Relaxed structures from a DFT study of Zr substituting for Ni at the Σ3 (112)[1-10] symmetric tilt grain boundary in CsCl-type NiAl

They can include metastable forms and reference structures, such as a clean host or a free molecule. Learned potentials proposed many of the starting structures, and made any amorphous part.

A periodic cell (Al88Ni87Zr), relaxed in r2SCAN with the first 24 atoms held:
176
Lattice="8.0999 4.9602 0 -8.0999 4.9602 0 0 0 25.9508" pbc="T T T"
Al -1.013 0.835 0
Ni -5.063 3.319 0
Ni -1.013 3.319 0
Ni 3.037 3.319 0
Al -5.063 5.794 0
Al -1.012 5.795 0
Al 3.037 5.795 0
Ni -1.012 8.279 0
Al -3.038 2.48 1.306
Al 1.012 2.48 1.306
Ni -7.088 4.926 1.26
Ni -3.038 4.926 1.26
Ni 1.012 4.926 1.26
Ni 5.063 4.926 1.26
Al -3.037 7.44 1.306
Al 1.012 7.44 1.306
Al -3.038 2.48 24.645
Al 1.012 2.48 24.645
Al -3.037 7.44 24.645
Al 1.012 7.44 24.645
Ni -7.088 4.926 24.691
Ni -3.038 4.926 24.691
Ni 1.012 4.926 24.691
Ni 5.063 4.926 24.691
Ni -1.014 1.646 2.345
Ni -5.064 6.607 2.347
Ni -1.012 6.607 2.347
Ni 3.038 6.606 2.345
Al -5.065 4.139 2.37
Al -1.011 4.139 2.37
Al 3.037 4.138 2.377
Al -1.012 9.098 2.377
Al -3.038 5.794 3.543
Al 5.062 5.79 3.549
Al 1.008 0.837 3.552
Ni -3.037 3.329 3.555
Ni 1.011 3.333 3.573
Ni 5.062 3.327 3.579
Al 1.016 5.797 3.552
Ni 1.013 8.295 3.572
Al -1.014 2.495 4.702
Al 3.033 2.499 4.71
Ni -5.068 4.983 4.703
Ni -1.009 4.983 4.703
Ni 3.039 4.982 4.721
Ni 7.084 4.982 4.721
Al -1.009 7.459 4.71
Al 3.038 7.455 4.701
Al -3.038 4.146 5.849
Ni 1.004 1.695 5.871
Al 1.012 4.165 5.892
Al 5.062 4.157 5.897
Ni -3.038 6.638 5.854
Ni 5.062 6.638 5.856
Ni 1.021 6.655 5.869
Al 1.013 9.126 5.892
Al -1.017 0.841 7.048
Ni -5.052 3.313 7.045
Ni -1.023 3.314 7.047
Al -5.071 5.808 7.027
Al -1.004 5.808 7.027
Al 3.041 5.801 7.048
Ni 3.03 3.32 7.067
Ni -1.006 8.281 7.067
Ni -3.038 4.951 8.113
Al -3.038 2.485 8.212
Al 0.998 2.514 8.223
Ni -7.082 4.994 8.217
Ni 1.007 4.995 8.217
Ni 5.062 4.96 8.24
Al -3.038 7.465 8.2
Al 1.027 7.475 8.221
Ni -1.022 1.665 9.379
Al -5.058 4.153 9.356
Al -1.018 4.153 9.357
Al 3.027 4.167 9.388
Ni -5.091 6.637 9.356
Ni -0.984 6.637 9.354
Ni 3.045 6.625 9.379
Al -1.003 9.128 9.387
Al -3.037 5.768 10.344
Al 1.014 0.858 10.567
Ni -3.038 3.32 10.568
Ni 5.062 3.304 10.602
Ni 0.963 3.372 10.6
Al 1.01 5.819 10.567
Al 5.062 5.787 10.568
Ni 1.061 8.332 10.599
Al 2.939 2.573 11.625
Al -0.916 7.534 11.624
Al -1.011 2.485 11.655
Ni -5.016 5.01 11.674
Ni -1.059 5.011 11.675
Ni 3.015 5.037 11.704
Ni 7.11 5.036 11.704
Al 3.035 7.446 11.654
Ni 1.007 1.669 12.974
Al -3.038 3.821 12.975
Al 0.957 4.169 12.976
Al 5.062 4.162 12.975
Zr -3.039 6.396 12.976
Ni 5.06 6.5 12.974
Ni 1.013 6.628 12.973
Al 1.067 9.129 12.975
Ni 3.014 5.035 14.246
Ni 7.109 5.035 14.244
Al -1.012 2.484 14.296
Al 2.938 2.572 14.327
Ni -5.016 5.01 14.275
Ni -1.061 5.009 14.275
Al 3.034 7.444 14.295
Al -0.915 7.532 14.326
Ni 5.061 3.303 15.349
Al 1.013 0.858 15.383
Ni -3.039 3.32 15.382
Ni 0.962 3.371 15.351
Al 1.009 5.818 15.383
Al 5.062 5.787 15.381
Ni 1.061 8.331 15.351
Al -3.038 5.767 15.608
Ni -1.023 1.665 16.572
Al -5.058 4.153 16.593
Al -1.018 4.152 16.593
Al 3.027 4.167 16.562
Ni -5.092 6.636 16.596
Ni -0.985 6.637 16.595
Ni 3.045 6.625 16.571
Al -1.003 9.127 16.562
Al -3.038 2.485 17.738
Al 0.997 2.515 17.728
Ni -7.082 4.995 17.734
Ni 1.007 4.994 17.734
Ni 5.062 4.959 17.711
Al 1.026 7.474 17.728
Ni -3.038 4.95 17.838
Al -3.038 7.464 17.75
Al -1.017 0.841 18.902
Ni -5.052 3.313 18.905
Ni -1.023 3.313 18.905
Ni 3.03 3.32 18.883
Al -5.071 5.807 18.924
Al -1.004 5.808 18.923
Al 3.041 5.801 18.902
Ni -1.005 8.28 18.883
Ni 1.003 1.694 20.08
Al -3.038 4.146 20.102
Al 1.011 4.164 20.058
Al 5.062 4.155 20.053
Ni -3.038 6.637 20.097
Ni 5.061 6.636 20.094
Ni 1.02 6.654 20.08
Al 1.012 9.124 20.059
Al -1.014 2.494 21.249
Al 3.033 2.498 21.24
Ni -5.068 4.982 21.247
Ni -1.009 4.982 21.247
Ni 3.039 4.981 21.229
Ni 7.084 4.982 21.229
Al -1.009 7.458 21.24
Al 3.038 7.454 21.249
Al 1.008 0.836 22.399
Ni -3.038 3.328 22.395
Ni 1.011 3.333 22.378
Ni 5.062 3.326 22.371
Al -3.038 5.794 22.407
Al 1.016 5.796 22.399
Al 5.062 5.789 22.402
Ni 1.013 8.293 22.377
Ni -1.014 1.646 23.606
Al -5.066 4.138 23.581
Al -1.011 4.139 23.58
Al 3.037 4.138 23.574
Ni -5.064 6.607 23.604
Ni -1.011 6.607 23.603
Ni 3.039 6.606 23.605
Al -1.013 9.098 23.574

A periodic cell (Al88Ni87Zr), relaxed in r2SCAN with the first 24 atoms held:
176
Lattice="8.0999 4.9602 0 -8.0999 4.9602 0 0 0 25.9508" pbc="T T T"
Al -1.013 0.835 0
Ni -5.063 3.319 0
Ni -1.013 3.319 0
Ni 3.037 3.319 0
Al -5.063 5.794 0
Al -1.012 5.795 0
Al 3.037 5.795 0
Ni -1.012 8.279 0
Al -3.038 2.48 1.306
Al 1.012 2.48 1.306
Ni -7.088 4.926 1.26
Ni -3.038 4.926 1.26
Ni 1.012 4.926 1.26
Ni 5.063 4.926 1.26
Al -3.037 7.44 1.306
Al 1.012 7.44 1.306
Al -3.038 2.48 24.645
Al 1.012 2.48 24.645
Al -3.037 7.44 24.645
Al 1.012 7.44 24.645
Ni -7.088 4.926 24.691
Ni -3.038 4.926 24.691
Ni 1.012 4.926 24.691
Ni 5.063 4.926 24.691
Ni -1.013 1.651 2.342
Ni -5.063 6.613 2.349
Ni -1.013 6.61 2.348
Ni 3.037 6.613 2.35
Al -5.063 4.145 2.377
Al -1.013 4.142 2.371
Al 3.037 4.145 2.377
Al -1.013 9.102 2.374
Al -3.04 5.802 3.548
Al 1.014 5.802 3.548
Al 1.012 0.841 3.55
Ni -3.036 3.338 3.567
Ni 1.01 3.337 3.567
Ni 5.061 3.338 3.572
Al 5.062 5.801 3.55
Ni 1.014 8.298 3.573
Al -1.013 2.504 4.698
Al 3.035 2.514 4.712
Ni -5.064 4.999 4.723
Ni -1.013 4.991 4.706
Ni 3.038 5 4.722
Ni 7.087 4.986 4.71
Al -1.013 7.468 4.705
Al 3.039 7.475 4.712
Ni 1.007 1.704 5.862
Al -3.037 4.175 5.879
Al 1.011 4.175 5.879
Al 5.059 4.175 5.889
Ni -3.037 6.663 5.856
Ni 1.01 6.662 5.857
Ni 5.066 6.664 5.862
Al 1.015 9.134 5.889
Al -1.013 0.848 7.022
Ni -1.014 3.317 7.047
Al -5.064 5.838 7.043
Al -1.013 5.822 7.028
Al 3.038 5.838 7.043
Ni -5.05 3.355 7.069
Ni 3.024 3.355 7.069
Ni -1.013 8.28 7.066
Al -3.031 2.532 8.226
Al 1.004 2.533 8.225
Ni -7.079 5.013 8.202
Ni -3.031 5.008 8.18
Ni 1.006 5.009 8.179
Ni 5.052 5.012 8.203
Al -3.047 7.496 8.209
Al 1.022 7.497 8.21
Ni -1.013 1.639 9.329
Al -1.013 4.142 9.325
Al -5.05 4.201 9.387
Al 3.023 4.201 9.388
Ni -1.013 6.62 9.379
Ni -5.11 6.689 9.379
Ni 3.083 6.688 9.38
Al -1.012 9.132 9.351
Al -3.128 5.891 10.48
Al 1.101 5.89 10.481
Al 1.021 0.871 10.559
Ni 5.031 3.396 10.57
Al 5.053 5.831 10.559
Ni 1.046 8.357 10.571
Ni -3.016 3.404 10.669
Ni 0.989 3.403 10.67
Al -1.014 2.344 11.613
Al -1.011 7.654 11.61
Al 3.038 2.535 11.668
Ni 7.087 5.008 11.664
Ni -5.068 5.056 11.724
Ni 3.042 5.054 11.723
Al 3.036 7.494 11.668
Zr -1.015 5.027 11.99
Ni 1.015 1.643 12.967
Al 5.048 4.137 12.971
Ni -3.076 6.581 12.955
Ni 1.047 6.582 12.955
Ni 5.054 6.602 12.967
Al 1.025 9.097 12.972
Al -3.282 4.069 13.126
Al 1.253 4.07 13.125
Al -1.014 2.516 14.245
Ni 7.086 5 14.194
Al -1.014 7.389 14.231
Al 3.049 2.451 14.321
Ni -5.132 4.986 14.321
Ni 3.103 4.986 14.321
Al 3.022 7.411 14.322
Ni -1.015 4.938 14.445
Ni 5.084 3.319 15.321
Ni 0.987 8.28 15.323
Al 0.976 0.835 15.38
Ni -3.033 3.306 15.424
Ni 1.004 3.305 15.424
Al -3.062 5.796 15.396
Al 1.034 5.795 15.395
Al 5.096 5.795 15.38
Al -1.014 9.089 16.524
Ni -1.014 1.641 16.559
Al -5.083 4.109 16.576
Al 3.056 4.109 16.575
Ni -5.084 6.571 16.597
Ni -1.014 6.609 16.57
Ni 3.056 6.571 16.597
Al -1.013 4.109 16.662
Ni -7.105 4.945 17.724
Ni -3.059 4.948 17.739
Ni 1.033 4.948 17.738
Ni 5.078 4.946 17.725
Al -3.039 7.431 17.712
Al 1.012 7.43 17.712
Al -3.034 2.463 17.753
Al 1.007 2.463 17.753
Al -1.014 0.816 18.902
Ni -5.07 3.275 18.884
Ni -1.013 3.284 18.93
Ni 3.043 3.276 18.884
Al -5.075 5.767 18.913
Al -1.013 5.78 18.906
Al 3.049 5.766 18.914
Ni -1.013 8.25 18.851
Ni 1.007 1.659 20.098
Al -3.045 4.136 20.064
Al 1.018 4.136 20.063
Al 5.067 4.132 20.052
Ni -3.044 6.621 20.073
Ni 1.018 6.621 20.074
Ni 5.066 6.619 20.098
Al 1.006 9.092 20.052
Al 3.038 2.478 21.241
Ni -5.071 4.962 21.232
Ni -1.014 4.967 21.231
Ni 3.043 4.962 21.233
Ni 7.086 4.959 21.225
Al -1.013 7.44 21.226
Al 3.036 7.438 21.242
Al -1.014 2.477 21.257
Al 1.009 0.821 22.404
Ni -3.043 3.321 22.382
Ni 1.017 3.321 22.382
Ni 5.064 3.32 22.376
Al -3.04 5.784 22.396
Al 1.014 5.784 22.396
Al 5.064 5.781 22.404
Ni 1.01 8.28 22.376
Ni -1.013 1.642 23.613
Al -5.065 4.133 23.575
Al -1.013 4.134 23.575
Al 3.039 4.133 23.575
Ni -5.062 6.602 23.605
Ni -1.013 6.602 23.595
Ni 3.037 6.602 23.604
Al -1.013 9.093 23.572

A periodic cell (Al88Ni87Zr), relaxed in r2SCAN with the first 24 atoms held:
176
Lattice="8.0999 4.9602 0 -8.0999 4.9602 0 0 0 25.9508" pbc="T T T"
Al -1.013 0.835 0
Ni -5.063 3.319 0
Ni -1.013 3.319 0
Ni 3.037 3.319 0
Al -5.063 5.794 0
Al -1.012 5.795 0
Al 3.037 5.795 0
Ni -1.012 8.279 0
Al -3.038 2.48 1.306
Al 1.012 2.48 1.306
Ni -7.088 4.926 1.26
Ni -3.038 4.926 1.26
Ni 1.012 4.926 1.26
Ni 5.063 4.926 1.26
Al -3.037 7.44 1.306
Al 1.012 7.44 1.306
Al -3.038 2.48 24.645
Al 1.012 2.48 24.645
Al -3.037 7.44 24.645
Al 1.012 7.44 24.645
Ni -7.088 4.926 24.691
Ni -3.038 4.926 24.691
Ni 1.012 4.926 24.691
Ni 5.063 4.926 24.691
Ni -1.014 1.646 2.348
Ni -5.065 6.603 2.338
Ni -1.012 6.602 2.338
Ni 3.037 6.606 2.348
Al -5.063 4.133 2.372
Al -1.013 4.132 2.373
Al 3.036 4.138 2.376
Al -1.011 9.098 2.376
Al -3.038 5.782 3.526
Al 1.011 0.831 3.55
Ni -3.037 3.322 3.57
Ni 1.006 3.328 3.577
Ni 5.063 3.325 3.567
Al 1.013 5.79 3.55
Al 5.062 5.791 3.557
Ni 1.02 8.289 3.577
Al -1.017 2.488 4.717
Al 3.031 2.493 4.693
Ni -5.053 4.976 4.704
Ni -1.024 4.976 4.705
Ni 3.034 4.976 4.722
Ni 7.09 4.975 4.722
Al 3.041 7.449 4.717
Al -1.008 7.452 4.693
Ni -3.039 6.62 5.804
Ni 1.02 1.681 5.865
Al -3.038 4.139 5.89
Al 0.998 4.154 5.889
Al 5.062 4.155 5.879
Ni 1.003 6.641 5.865
Ni 5.061 6.624 5.904
Al 1.026 9.114 5.888
Al -1.003 0.84 7.043
Ni 3.024 3.307 7.031
Al -5.05 5.792 7.028
Al -1.027 5.792 7.029
Al 3.026 5.799 7.044
Ni -0.999 8.268 7.029
Ni -5.055 3.311 7.076
Ni -1.022 3.311 7.077
Al -3.038 7.393 8.07
Al -3.039 2.485 8.238
Al 1.002 2.485 8.226
Ni -7.014 4.997 8.204
Ni -3.038 4.95 8.217
Ni 0.937 4.997 8.206
Al 1.021 7.446 8.226
Ni 5.062 4.934 8.252
Al 2.874 4.176 9.306
Al -0.851 9.135 9.306
Ni -0.996 1.643 9.388
Al -5.061 4.121 9.407
Al -1.016 4.12 9.408
Ni -5.039 6.617 9.404
Ni -1.039 6.617 9.405
Ni 3.018 6.604 9.388
Al 1.007 0.791 10.597
Ni 0.99 3.282 10.634
Zr 5.06 3.337 10.637
Al -3.038 5.631 10.605
Al 1.016 5.751 10.598
Al 5.062 5.967 10.582
Ni 1.033 8.241 10.634
Ni -3.038 3.313 10.67
Al -1.006 2.434 11.703
Ni -5.07 4.904 11.725
Ni -1.007 4.904 11.727
Ni 3.078 4.908 11.713
Ni 7.047 4.908 11.713
Al 3.028 7.395 11.703
Al 2.87 2.336 11.795
Al -0.85 7.297 11.795
Ni 0.941 1.623 13.037
Al -3.039 4.134 13.032
Al 1.002 4.126 13.005
Ni -3.04 6.622 12.973
Ni 1.08 6.582 13.036
Ni 5.059 6.608 12.994
Al 1.02 9.086 13.005
Al 5.063 4.169 13.22
Al -1.034 2.54 14.321
Ni -5.068 5.061 14.256
Ni -1.011 5.063 14.257
Ni 2.997 5.053 14.276
Ni 7.126 5.054 14.275
Al 3.055 7.499 14.321
Al 3.049 2.538 14.364
Al -1.027 7.499 14.364
Al 1.021 0.876 15.417
Ni -3.04 3.362 15.4
Ni 1.002 3.371 15.363
Al -3.039 5.828 15.394
Al 1.002 5.836 15.417
Al 5.062 5.834 15.417
Ni 1.02 8.332 15.363
Ni 5.061 3.358 15.479
Ni -1.008 1.694 16.597
Al -5.063 4.184 16.57
Al -1.014 4.185 16.57
Al 3.026 4.19 16.589
Ni -5.056 6.638 16.61
Ni -1.021 6.638 16.61
Ni 3.03 6.653 16.597
Al -1.002 9.15 16.588
Al -3.039 2.514 17.739
Al 1.014 2.526 17.735
Al 1.009 7.487 17.735
Ni -7.081 5.006 17.753
Ni -3.038 4.99 17.75
Ni 1.005 5.006 17.752
Ni 5.062 4.992 17.764
Al -3.038 7.47 17.77
Al -1.009 0.856 18.919
Ni -5.064 3.329 18.884
Ni -1.013 3.328 18.885
Ni 3.031 3.328 18.902
Al -5.061 5.813 18.925
Al -1.015 5.813 18.924
Al 3.033 5.816 18.919
Ni -1.007 8.288 18.902
Ni 1.013 1.7 20.091
Al -3.039 4.162 20.066
Al 1.008 4.171 20.067
Al 5.062 4.164 20.073
Ni -3.039 6.647 20.103
Ni 5.062 6.647 20.084
Ni 1.009 6.66 20.092
Al 1.016 9.131 20.067
Al -1.014 2.503 21.244
Ni -5.06 4.987 21.24
Ni -1.017 4.987 21.24
Ni 3.035 4.988 21.238
Ni 7.089 4.988 21.238
Al 3.037 7.464 21.243
Al 3.036 2.503 21.25
Al -1.012 7.463 21.25
Al 1.013 0.84 22.403
Ni -3.038 3.332 22.379
Ni 1.011 3.337 22.381
Ni 5.062 3.334 22.384
Al -3.038 5.796 22.408
Al 1.011 5.799 22.403
Al 5.062 5.798 22.402
Ni 1.013 8.297 22.38
Ni -1.013 1.649 23.605
Al -5.063 4.141 23.578
Al -1.014 4.14 23.577
Al 3.037 4.141 23.578
Ni -5.063 6.61 23.608
Ni -1.013 6.61 23.607
Ni 3.038 6.61 23.604
Al -1.012 9.102 23.577

A periodic cell (Al88Ni87Zr), relaxed in r2SCAN with the first 24 atoms held:
176
Lattice="8.0999 4.9602 0 -8.0999 4.9602 0 0 0 25.9508" pbc="T T T"
Al -1.013 0.835 0
Ni -5.063 3.319 0
Ni -1.013 3.319 0
Ni 3.037 3.319 0
Al -5.063 5.794 0
Al -1.012 5.795 0
Al 3.037 5.795 0
Ni -1.012 8.279 0
Al -3.038 2.48 1.306
Al 1.012 2.48 1.306
Ni -7.088 4.926 1.26
Ni -3.038 4.926 1.26
Ni 1.012 4.926 1.26
Ni 5.063 4.926 1.26
Al -3.037 7.44 1.306
Al 1.012 7.44 1.306
Al -3.038 2.48 24.645
Al 1.012 2.48 24.645
Al -3.037 7.44 24.645
Al 1.012 7.44 24.645
Ni -7.088 4.926 24.691
Ni -3.038 4.926 24.691
Ni 1.012 4.926 24.691
Ni 5.063 4.926 24.691
Ni -1.013 1.643 2.343
Al -1.013 4.127 2.338
Ni -1.013 6.604 2.337
Al -5.063 4.147 2.376
Al 3.038 4.147 2.376
Ni -5.069 6.617 2.356
Ni 3.043 6.617 2.355
Al -1.012 9.104 2.382
Al -3.047 5.809 3.538
Al 1.021 5.809 3.538
Al 1.007 0.843 3.559
Ni -3.026 3.341 3.559
Ni 1.001 3.341 3.561
Ni 5.056 3.345 3.577
Al 5.067 5.804 3.56
Ni 1.019 8.304 3.578
Ni -1.014 4.968 4.606
Al -1.013 2.5 4.716
Al 3.022 2.519 4.71
Ni -5.053 5.005 4.718
Ni 3.027 5.005 4.719
Al -1.013 7.479 4.684
Al 3.053 7.479 4.708
Ni 7.087 4.983 4.756
Ni -3.055 6.673 5.845
Ni 1.029 6.674 5.844
Ni 1.002 1.711 5.883
Al -3.023 4.172 5.87
Al 0.997 4.172 5.872
Al 5.05 4.189 5.891
Ni 5.071 6.671 5.883
Al 1.025 9.15 5.89
Al -1.013 5.751 6.813
Al -1.013 0.859 7.063
Ni -1.013 3.328 7.108
Ni -4.981 3.378 7.056
Ni 2.957 3.378 7.058
Al -5.071 5.829 7.052
Al 3.045 5.829 7.052
Ni -1.012 8.262 7.094
Ni -7.069 5.009 8.232
Ni -3.001 5.022 8.229
Ni 0.976 5.022 8.23
Ni 5.043 5.009 8.233
Al -3.211 7.547 8.152
Al 1.188 7.548 8.151
Al -3.045 2.505 8.263
Al 1.018 2.504 8.262
Zr -1.011 6.591 9.332
Ni -1.013 1.643 9.426
Al -5.046 4.145 9.43
Al 3.021 4.145 9.43
Ni -5.068 6.601 9.427
Ni 3.04 6.598 9.428
Al -1.013 9.248 9.429
Al -1.013 3.963 9.471
Al 1.016 0.816 10.62
Ni 5.085 3.279 10.628
Al 5.058 5.778 10.621
Ni 0.991 8.238 10.629
Ni -3.056 3.279 10.677
Ni 1.03 3.277 10.677
Al -3.155 5.722 10.731
Al 1.13 5.72 10.733
Al -1.014 2.47 11.737
Al 3.042 2.453 11.722
Ni -1.014 5.01 11.726
Al 3.032 7.413 11.723
Ni -5.126 4.933 11.76
Ni 3.101 4.933 11.759
Ni 7.087 5.011 11.753
Al -1.013 7.492 11.859
Ni 1.01 1.624 13.02
Al -3.04 4.105 13.033
Al 1.013 4.105 13.033
Al 5.057 4.111 13.03
Ni 5.061 6.585 13.021
Al 1.017 9.071 13.031
Ni -3.036 6.586 13.077
Ni 1.006 6.587 13.075
Al -1.014 2.472 14.333
Al 3.033 2.488 14.329
Ni -5.06 5.002 14.29
Ni -1.014 4.984 14.274
Ni 3.032 5.001 14.289
Ni 7.087 4.979 14.26
Al 3.039 7.448 14.329
Al -1.014 7.428 14.394
Al 1.009 0.819 15.399
Ni -3.034 3.309 15.38
Ni 1.007 3.31 15.381
Ni 5.056 3.315 15.392
Al -3.037 5.776 15.419
Al 1.01 5.777 15.418
Al 5.064 5.779 15.399
Ni 1.017 8.276 15.392
Ni -1.014 1.636 16.601
Al -5.061 4.135 16.579
Al -1.013 4.13 16.579
Al 3.034 4.135 16.579
Ni -5.067 6.596 16.595
Ni -1.014 6.589 16.624
Ni 3.039 6.597 16.594
Al -1.013 9.098 16.581
Al -3.037 2.475 17.737
Al 1.01 2.475 17.737
Ni -7.087 4.953 17.749
Ni 5.061 4.953 17.748
Al -3.041 7.435 17.743
Al 1.015 7.435 17.743
Ni -3.036 4.95 17.754
Ni 1.009 4.95 17.753
Al -1.013 0.818 18.917
Ni -5.06 3.289 18.889
Ni -1.014 3.29 18.895
Ni 3.034 3.289 18.889
Al -5.063 5.778 18.918
Al -1.014 5.777 18.929
Al 3.036 5.778 18.917
Ni -1.013 8.251 18.891
Ni 1.011 1.666 20.09
Al -3.039 4.14 20.069
Al 1.012 4.14 20.068
Al 5.06 4.14 20.065
Ni -3.042 6.628 20.096
Ni 1.014 6.628 20.096
Ni 5.062 6.627 20.09
Al 1.014 9.099 20.065
Al -1.013 2.482 21.247
Al 3.036 2.484 21.246
Ni -5.064 4.97 21.24
Ni -1.014 4.966 21.241
Ni 3.037 4.97 21.24
Ni 7.086 4.966 21.234
Al -1.013 7.443 21.247
Al 3.038 7.444 21.246
Al 1.011 0.825 22.403
Ni -3.038 3.323 22.382
Ni 1.012 3.322 22.382
Ni 5.061 3.324 22.381
Al -3.038 5.786 22.405
Al 1.012 5.786 22.405
Al 5.063 5.785 22.403
Ni 1.014 8.283 22.381
Ni -1.013 1.643 23.606
Al -5.063 4.134 23.578
Al -1.013 4.134 23.578
Al 3.037 4.134 23.578
Ni -5.063 6.604 23.607
Ni -1.013 6.603 23.607
Ni 3.038 6.604 23.606
Al -1.013 9.094 23.577

A slab (Al88Ni87Zr), relaxed in r2SCAN with the first 24 atoms held:
176
Lattice="8.0999 4.9602 0 -8.0999 4.9602 0 0 0 37.57" pbc="T T F"
Al -3.037 2.486 18.064
Al 1.013 2.486 18.064
Ni -7.087 4.933 18.107
Ni -3.037 4.933 18.107
Ni 1.013 4.933 18.107
Ni 5.063 4.933 18.107
Al -3.037 7.446 18.064
Al 1.013 7.446 18.064
Al -1.012 0.849 19.371
Ni -5.062 3.335 19.375
Ni -1.012 3.335 19.375
Ni 3.038 3.335 19.375
Al -5.062 5.809 19.371
Al -1.012 5.809 19.371
Al 3.038 5.809 19.371
Ni -1.012 8.295 19.375
Ni -7.087 4.955 20.629
Ni -3.037 4.955 20.629
Ni 1.013 4.955 20.629
Ni 5.063 4.955 20.629
Al -3.037 2.508 20.678
Al 1.013 2.507 20.678
Al -3.037 7.468 20.678
Al 1.013 7.468 20.678
Al 1.021 4.069 6.506
Al 5.061 4.264 6.542
Al 1.002 9.03 6.506
Al -3.039 4.138 6.562
Ni 1.046 1.544 6.668
Ni 0.977 6.505 6.668
Ni 5.061 6.621 6.657
Al 3.073 2.441 7.506
Al -0.992 2.461 7.517
Al -1.049 7.401 7.507
Al 3.015 7.422 7.518
Ni -5.093 4.94 7.646
Ni -0.985 4.94 7.645
Ni 3.037 4.955 7.589
Ni 7.085 4.955 7.589
Al -3.038 5.808 8.723
Ni -3.037 3.317 8.822
Ni 1.022 3.274 8.822
Ni 5.062 3.308 8.753
Al 5.062 5.803 8.849
Ni 1.003 8.234 8.822
Al 0.996 0.795 8.855
Al 1.027 5.755 8.854
Al 3.047 4.144 9.936
Ni -5.051 6.638 9.919
Ni -1.023 6.639 9.919
Al -1.022 9.104 9.936
Ni -1.014 1.676 9.966
Al -5.066 4.141 9.95
Al -1.009 4.141 9.95
Ni 3.039 6.637 9.966
Al -3.037 2.484 11.146
Al 1.022 2.461 11.139
Ni -3.037 4.964 11.107
Ni 5.063 4.952 11.142
Al -3.037 7.438 11.111
Al 1.004 7.421 11.139
Ni -7.096 4.931 11.156
Ni 1.022 4.93 11.156
Al -1.014 0.829 12.3
Ni -5.071 3.305 12.291
Ni -1.004 3.305 12.291
Ni 3.045 3.301 12.275
Al -5.059 5.79 12.282
Al -1.015 5.79 12.282
Al 3.04 5.789 12.301
Ni -1.019 8.261 12.276
Ni 1.016 1.66 13.481
Al -3.037 4.148 13.452
Al 1.019 4.136 13.47
Al 5.063 4.143 13.464
Ni -3.037 6.63 13.468
Ni 1.01 6.621 13.481
Ni 5.063 6.632 13.484
Al 1.007 9.097 13.47
Al -1.01 2.485 14.648
Al 3.041 2.484 14.642
Ni -5.062 4.969 14.621
Ni -1.012 4.969 14.621
Ni 3.039 4.969 14.635
Ni 7.087 4.969 14.635
Al -1.014 7.444 14.642
Al 3.036 7.445 14.647
Al 1.014 0.83 15.807
Ni -3.036 3.329 15.784
Ni 1.016 3.326 15.79
Ni 5.063 3.329 15.789
Al -3.037 5.792 15.801
Al 1.012 5.79 15.807
Al 5.063 5.793 15.808
Ni 1.011 8.286 15.791
Ni -1.011 1.651 17.019
Al -5.061 4.142 16.983
Al -1.012 4.142 16.983
Al 3.039 4.141 16.987
Ni -5.061 6.611 17.015
Ni -1.013 6.611 17.015
Ni 3.037 6.612 17.019
Al -1.012 9.101 16.987
Ni -1.012 1.668 21.723
Ni -5.063 6.629 21.723
Ni -1.01 6.629 21.723
Ni 3.039 6.629 21.723
Al -5.062 4.159 21.756
Al -1.012 4.159 21.756
Al 3.038 4.16 21.761
Al -1.012 9.12 21.761
Al 1.009 0.848 22.935
Al -3.037 5.806 22.931
Al 1.017 5.808 22.935
Al 5.063 5.805 22.939
Ni -3.037 3.343 22.95
Ni 1.01 3.346 22.955
Ni 5.063 3.342 22.961
Ni 1.017 8.306 22.955
Al -1.014 2.498 24.094
Al 3.035 2.501 24.093
Ni -5.065 4.987 24.104
Ni -1.009 4.987 24.103
Ni 3.037 4.982 24.12
Ni 7.089 4.983 24.12
Al -1.009 7.462 24.093
Al 3.04 7.458 24.094
Ni 1.009 1.677 25.277
Al -3.037 4.155 25.27
Al 1.011 4.159 25.285
Al 5.063 4.162 25.298
Ni -3.037 6.64 25.263
Ni 1.017 6.638 25.277
Ni 5.063 6.638 25.28
Al 1.015 9.119 25.285
Ni -5.062 3.311 26.441
Ni -1.012 3.311 26.441
Ni 3.029 3.308 26.441
Al -5.059 5.804 26.432
Al -1.015 5.804 26.432
Ni -1.003 8.269 26.442
Al -1.012 0.844 26.451
Al 3.037 5.804 26.451
Al -3.037 2.502 27.621
Al 1 2.51 27.633
Ni -7.075 5 27.621
Ni -3.037 4.991 27.588
Ni 1.001 5 27.621
Ni 5.063 5.017 27.648
Al -3.037 7.477 27.621
Al 1.025 7.469 27.634
Al -5.063 4.139 28.749
Al -1.012 4.139 28.749
Al 3.034 4.145 28.741
Ni -5.085 6.632 28.749
Ni -0.99 6.631 28.75
Al -1.009 9.105 28.742
Ni -1.01 1.67 28.8
Ni 3.036 6.63 28.799
Ni 5.062 3.386 29.945
Al -3.037 5.878 29.946
Ni -3.039 3.39 29.962
Ni 1.015 3.356 29.952
Ni 1.009 8.317 29.953
Al 1.011 0.858 30.073
Al 1.013 5.818 30.072
Al 5.062 5.855 30.122
Ni 3.04 4.89 30.93
Ni 7.083 4.889 30.93
Ni -4.992 4.935 30.981
Ni -1.084 4.935 30.982
Al 3.064 2.446 31.118
Al -1.04 7.406 31.118
Al -0.959 2.463 31.157
Al 2.983 7.423 31.157
Zr -3.039 4.199 32.338
